Relaxed structures from a DFT study of the etch step *AlF2 + *F → AlF3(g) (the Al is an adatom, and takes F from the terrace) on Al(111) with 0.9 F per nm² on its terrace

They can include metastable forms and reference structures, such as a clean host or a free molecule. Learned potentials proposed many of the starting structures, and made any amorphous part.

A slab (Al65F3), relaxed in r2SCAN+rVV10 with the first 32 atoms held:
68
Lattice="11.281 0 0 -5.6405 9.7696 0 0 0 22.5" pbc="T T F"
Al 0 1.628 6
Al 2.82 1.628 6
Al 5.641 1.628 6
Al 8.461 1.628 6
Al -1.41 4.071 6
Al 1.41 4.071 6
Al 4.23 4.071 6
Al 7.051 4.071 6
Al -2.82 6.513 6
Al 0 6.513 6
Al 2.82 6.513 6
Al 5.641 6.513 6
Al -4.23 8.956 6
Al -1.41 8.956 6
Al 1.41 8.956 6
Al 4.23 8.956 6
Al 1.41 0.814 8.303
Al 4.23 0.814 8.303
Al 7.051 0.814 8.303
Al 9.871 0.814 8.303
Al 0 3.257 8.303
Al 2.82 3.257 8.303
Al 5.64 3.257 8.303
Al 8.461 3.257 8.303
Al -1.41 5.699 8.303
Al 1.41 5.699 8.303
Al 4.23 5.699 8.303
Al 7.051 5.699 8.303
Al -2.82 8.141 8.303
Al 0 8.141 8.303
Al 2.82 8.141 8.303
Al 5.641 8.141 8.303
Al 2.816 0.028 10.595
Al 8.462 0.003 10.566
Al 1.439 2.421 10.605
Al 4.197 2.426 10.594
Al 7.055 2.448 10.562
Al -1.404 2.452 10.572
Al -2.813 4.887 10.574
Al -0.002 4.89 10.637
Al 2.806 4.908 10.603
Al 5.648 4.882 10.564
Al -4.231 7.329 10.568
Al -1.414 7.329 10.576
Al 1.417 7.303 10.617
Al 4.212 7.317 10.578
Al 0.001 9.76 10.556
Al 5.638 9.763 10.561
Al 5.656 1.623 12.837
Al 4.247 4.074 12.832
Al -1.42 8.973 12.841
Al -0.024 1.599 12.862
Al 8.461 1.633 12.866
Al 1.402 4.004 12.875
Al -1.429 4.066 12.913
Al 7.06 4.07 12.87
Al -2.848 6.509 12.885
Al 5.65 6.505 12.861
Al -0.079 6.563 12.928
Al -4.251 8.943 12.851
Al 1.409 8.967 12.86
Al 4.216 8.963 12.859
Al 2.887 6.555 13.089
Al 2.827 1.602 13.267
F 2.877 1.639 14.95
Al 1.083 5.486 15.028
F 2.637 6.377 14.97
F 0.673 5.251 16.6

A slab (Al65F3), relaxed in r2SCAN+rVV10 with the first 32 atoms held:
68
Lattice="11.281 0 0 -5.6405 9.7696 0 0 0 22.5" pbc="T T F"
Al 0 1.628 6
Al 2.82 1.628 6
Al 5.641 1.628 6
Al 8.461 1.628 6
Al -1.41 4.071 6
Al 1.41 4.071 6
Al 4.23 4.071 6
Al 7.051 4.071 6
Al -2.82 6.513 6
Al 0 6.513 6
Al 2.82 6.513 6
Al 5.641 6.513 6
Al -4.23 8.956 6
Al -1.41 8.956 6
Al 1.41 8.956 6
Al 4.23 8.956 6
Al 1.41 0.814 8.303
Al 4.23 0.814 8.303
Al 7.051 0.814 8.303
Al 9.871 0.814 8.303
Al 0 3.257 8.303
Al 2.82 3.257 8.303
Al 5.64 3.257 8.303
Al 8.461 3.257 8.303
Al -1.41 5.699 8.303
Al 1.41 5.699 8.303
Al 4.23 5.699 8.303
Al 7.051 5.699 8.303
Al -2.82 8.141 8.303
Al 0 8.141 8.303
Al 2.82 8.141 8.303
Al 5.641 8.141 8.303
Al 7.035 2.428 10.543
Al 5.62 4.88 10.545
Al 8.466 0.005 10.569
Al -1.408 2.448 10.572
Al 1.401 2.44 10.603
Al 4.196 2.434 10.579
Al -2.806 4.891 10.64
Al 2.782 4.903 10.634
Al -4.227 7.325 10.577
Al -1.42 7.315 10.6
Al 1.441 7.325 10.578
Al 4.217 7.318 10.584
Al -2.83 9.757 10.596
Al -0.013 9.757 10.576
Al 5.643 9.757 10.578
Al -0.012 4.883 10.676
Al 6.945 4.001 12.782
Al 0.111 6.65 12.828
Al -0.028 1.602 12.911
Al 2.805 1.585 12.904
Al 5.604 1.596 12.876
Al 8.453 1.659 12.875
Al 4.187 4.046 12.871
Al 5.685 6.479 12.865
Al -4.228 8.926 12.912
Al -1.427 8.944 12.903
Al 1.451 9.025 12.865
Al 4.252 8.983 12.867
Al -1.447 4.037 12.994
Al 1.368 3.981 12.993
Al -2.84 6.505 12.986
Al 2.955 6.579 13.077
F -2.088 5.311 14.253
Al 1.163 5.596 15.037
F 2.729 6.447 14.98
F 0.661 5.527 16.602

A slab (Al65F3), relaxed in r2SCAN+rVV10 with the first 32 atoms held:
68
Lattice="11.281 0 0 -5.6405 9.7696 0 0 0 22.5" pbc="T T F"
Al 0 1.628 6
Al 2.82 1.628 6
Al 5.641 1.628 6
Al 8.461 1.628 6
Al -1.41 4.071 6
Al 1.41 4.071 6
Al 4.23 4.071 6
Al 7.051 4.071 6
Al -2.82 6.513 6
Al 0 6.513 6
Al 2.82 6.513 6
Al 5.641 6.513 6
Al -4.23 8.956 6
Al -1.41 8.956 6
Al 1.41 8.956 6
Al 4.23 8.956 6
Al 1.41 0.814 8.303
Al 4.23 0.814 8.303
Al 7.051 0.814 8.303
Al 9.871 0.814 8.303
Al 0 3.257 8.303
Al 2.82 3.257 8.303
Al 5.64 3.257 8.303
Al 8.461 3.257 8.303
Al -1.41 5.699 8.303
Al 1.41 5.699 8.303
Al 4.23 5.699 8.303
Al 7.051 5.699 8.303
Al -2.82 8.141 8.303
Al 0 8.141 8.303
Al 2.82 8.141 8.303
Al 5.641 8.141 8.303
Al 2.826 0.024 10.594
Al -1.406 2.449 10.564
Al 1.435 2.426 10.612
Al 7.05 2.445 10.563
Al 4.196 2.453 10.634
Al -2.817 4.893 10.571
Al 0.011 4.886 10.579
Al 5.63 4.879 10.577
Al -4.218 7.327 10.564
Al -1.405 7.322 10.579
Al 1.417 7.312 10.588
Al 4.224 7.327 10.581
Al -0.004 9.768 10.567
Al 2.819 9.765 10.565
Al 5.636 9.765 10.557
Al 2.837 4.886 10.67
Al -0.038 1.601 12.847
Al 5.664 1.612 12.847
Al 5.667 6.543 12.849
Al -4.241 8.944 12.848
Al 8.459 1.627 12.862
Al 1.342 4.038 12.882
Al -1.424 4.07 12.886
Al 7.089 4.077 12.853
Al -2.81 6.513 12.878
Al -0.015 6.527 12.892
Al -1.396 8.949 12.861
Al 1.416 8.958 12.882
Al 4.226 8.969 12.872
Al 4.341 4.067 13.038
Al 2.831 6.576 12.964
Al 2.802 1.582 13.22
F 2.775 1.712 14.909
F 4.157 4.171 14.928
Al 2.523 4.865 15.045
F 2.124 5.099 16.62

A slab (Al65F3), relaxed in r2SCAN+rVV10 with the first 32 atoms held:
68
Lattice="11.281 0 0 -5.6405 9.7696 0 0 0 22.5" pbc="T T F"
Al 0 1.628 6
Al 2.82 1.628 6
Al 5.641 1.628 6
Al 8.461 1.628 6
Al -1.41 4.071 6
Al 1.41 4.071 6
Al 4.23 4.071 6
Al 7.051 4.071 6
Al -2.82 6.513 6
Al 0 6.513 6
Al 2.82 6.513 6
Al 5.641 6.513 6
Al -4.23 8.956 6
Al -1.41 8.956 6
Al 1.41 8.956 6
Al 4.23 8.956 6
Al 1.41 0.814 8.303
Al 4.23 0.814 8.303
Al 7.051 0.814 8.303
Al 9.871 0.814 8.303
Al 0 3.257 8.303
Al 2.82 3.257 8.303
Al 5.64 3.257 8.303
Al 8.461 3.257 8.303
Al -1.41 5.699 8.303
Al 1.41 5.699 8.303
Al 4.23 5.699 8.303
Al 7.051 5.699 8.303
Al -2.82 8.141 8.303
Al 0 8.141 8.303
Al 2.82 8.141 8.303
Al 5.641 8.141 8.303
Al 7.054 2.438 10.568
Al 9.868 2.438 10.568
Al 1.406 2.459 10.576
Al 4.234 2.459 10.576
Al -2.82 4.895 10.573
Al 0.023 4.883 10.588
Al 5.617 4.883 10.588
Al -4.227 7.329 10.578
Al -1.414 7.329 10.577
Al 1.416 7.318 10.596
Al 4.225 7.318 10.596
Al -5.634 9.766 10.576
Al -2.82 9.766 10.571
Al -0.006 9.766 10.577
Al 2.82 9.76 10.574
Al 2.82 4.873 10.711
Al 2.82 1.62 12.84
Al -0.018 1.616 12.866
Al 5.658 1.617 12.866
Al 8.461 1.627 12.877
Al -1.432 4.073 12.863
Al 7.072 4.073 12.863
Al -2.82 6.524 12.888
Al -0.026 6.539 12.865
Al 5.667 6.539 12.865
Al -4.227 8.965 12.886
Al -1.414 8.965 12.887
Al 1.403 8.982 12.894
Al 4.237 8.982 12.895
Al 2.82 6.602 12.979
Al 1.337 4.024 13.072
Al 4.303 4.024 13.072
F 1.507 4.185 14.968
F 4.13 4.184 14.968
Al 2.819 5.358 15.239
F 2.819 5.864 16.801

A slab (Al65F3), relaxed in r2SCAN+rVV10 with the first 32 atoms held:
68
Lattice="11.281 0 0 -5.6405 9.7696 0 0 0 22.5" pbc="T T F"
Al 0 1.628 6
Al 2.82 1.628 6
Al 5.641 1.628 6
Al 8.461 1.628 6
Al -1.41 4.071 6
Al 1.41 4.071 6
Al 4.23 4.071 6
Al 7.051 4.071 6
Al -2.82 6.513 6
Al 0 6.513 6
Al 2.82 6.513 6
Al 5.641 6.513 6
Al -4.23 8.956 6
Al -1.41 8.956 6
Al 1.41 8.956 6
Al 4.23 8.956 6
Al 1.41 0.814 8.303
Al 4.23 0.814 8.303
Al 7.051 0.814 8.303
Al 9.871 0.814 8.303
Al 0 3.257 8.303
Al 2.82 3.257 8.303
Al 5.64 3.257 8.303
Al 8.461 3.257 8.303
Al -1.41 5.699 8.303
Al 1.41 5.699 8.303
Al 4.23 5.699 8.303
Al 7.051 5.699 8.303
Al -2.82 8.141 8.303
Al 0 8.141 8.303
Al 2.82 8.141 8.303
Al 5.641 8.141 8.303
Al 8.462 0.003 10.57
Al -1.409 2.443 10.569
Al 1.412 2.438 10.57
Al 7.054 2.442 10.569
Al 4.229 2.456 10.58
Al -0.002 4.889 10.571
Al 2.848 4.901 10.626
Al 5.621 4.886 10.639
Al 8.454 4.894 10.572
Al -1.409 7.334 10.58
Al 1.422 7.318 10.581
Al 4.221 7.31 10.64
Al 7.048 7.325 10.589
Al -2.813 9.767 10.579
Al -0.004 9.767 10.569
Al 5.645 9.759 10.572
Al -0.002 1.63 12.876
Al 2.808 1.609 12.87
Al 5.66 1.608 12.863
Al 8.469 1.634 12.88
Al -1.41 4.068 12.877
Al 1.395 4.063 12.851
Al 7.08 4.056 12.87
Al -2.802 6.514 12.895
Al -0.022 6.512 12.872
Al -4.221 8.97 12.895
Al -1.412 8.954 12.886
Al 1.403 8.983 12.865
Al 4.232 8.99 12.87
Al 5.694 6.544 12.958
Al 4.232 3.98 13.062
Al 2.742 6.561 13.069
F 4.272 4.193 14.969
F 2.95 6.477 14.969
Al 4.619 5.917 15.22
F 5.085 6.192 16.77

A slab (Al65F3), relaxed in r2SCAN+rVV10 with the first 32 atoms held:
68
Lattice="11.281 0 0 -5.6405 9.7696 0 0 0 22.5" pbc="T T F"
Al 0 1.628 6
Al 2.82 1.628 6
Al 5.641 1.628 6
Al 8.461 1.628 6
Al -1.41 4.071 6
Al 1.41 4.071 6
Al 4.23 4.071 6
Al 7.051 4.071 6
Al -2.82 6.513 6
Al 0 6.513 6
Al 2.82 6.513 6
Al 5.641 6.513 6
Al -4.23 8.956 6
Al -1.41 8.956 6
Al 1.41 8.956 6
Al 4.23 8.956 6
Al 1.41 0.814 8.303
Al 4.23 0.814 8.303
Al 7.051 0.814 8.303
Al 9.871 0.814 8.303
Al 0 3.257 8.303
Al 2.82 3.257 8.303
Al 5.64 3.257 8.303
Al 8.461 3.257 8.303
Al -1.41 5.699 8.303
Al 1.41 5.699 8.303
Al 4.23 5.699 8.303
Al 7.051 5.699 8.303
Al -2.82 8.141 8.303
Al 0 8.141 8.303
Al 2.82 8.141 8.303
Al 5.641 8.141 8.303
Al 4.238 2.414 10.537
Al 0.011 0.006 10.605
Al 5.637 0.002 10.575
Al 8.474 0 10.577
Al -1.392 2.45 10.603
Al 7.064 2.445 10.577
Al 1.413 2.458 10.608
Al -2.809 4.888 10.599
Al 0.023 4.882 10.61
Al 2.785 4.873 10.592
Al 5.649 4.92 10.575
Al -1.425 7.326 10.593
Al 4.273 7.323 10.605
Al 7.036 7.316 10.619
Al 1.38 7.354 10.551
Al -2.828 9.755 10.585
Al 4.277 3.993 12.72
Al 2.758 6.635 12.739
Al 2.833 1.601 12.876
Al 5.658 1.613 12.873
Al 8.488 1.643 12.898
Al 0.05 1.669 12.937
Al -1.344 4.085 12.933
Al 7.076 4.061 12.881
Al -2.862 6.498 12.93
Al -0.023 6.528 12.895
Al -4.256 8.918 12.933
Al -1.427 8.949 12.894
Al 1.389 9.009 12.881
Al 4.247 8.991 12.908
Al 1.532 4.105 13.279
Al 5.578 6.447 13.283
F 2.238 4.449 15.11
Al 3.159 5.986 15.149
F 4.953 6.026 15.11
F 2.749 6.699 16.573
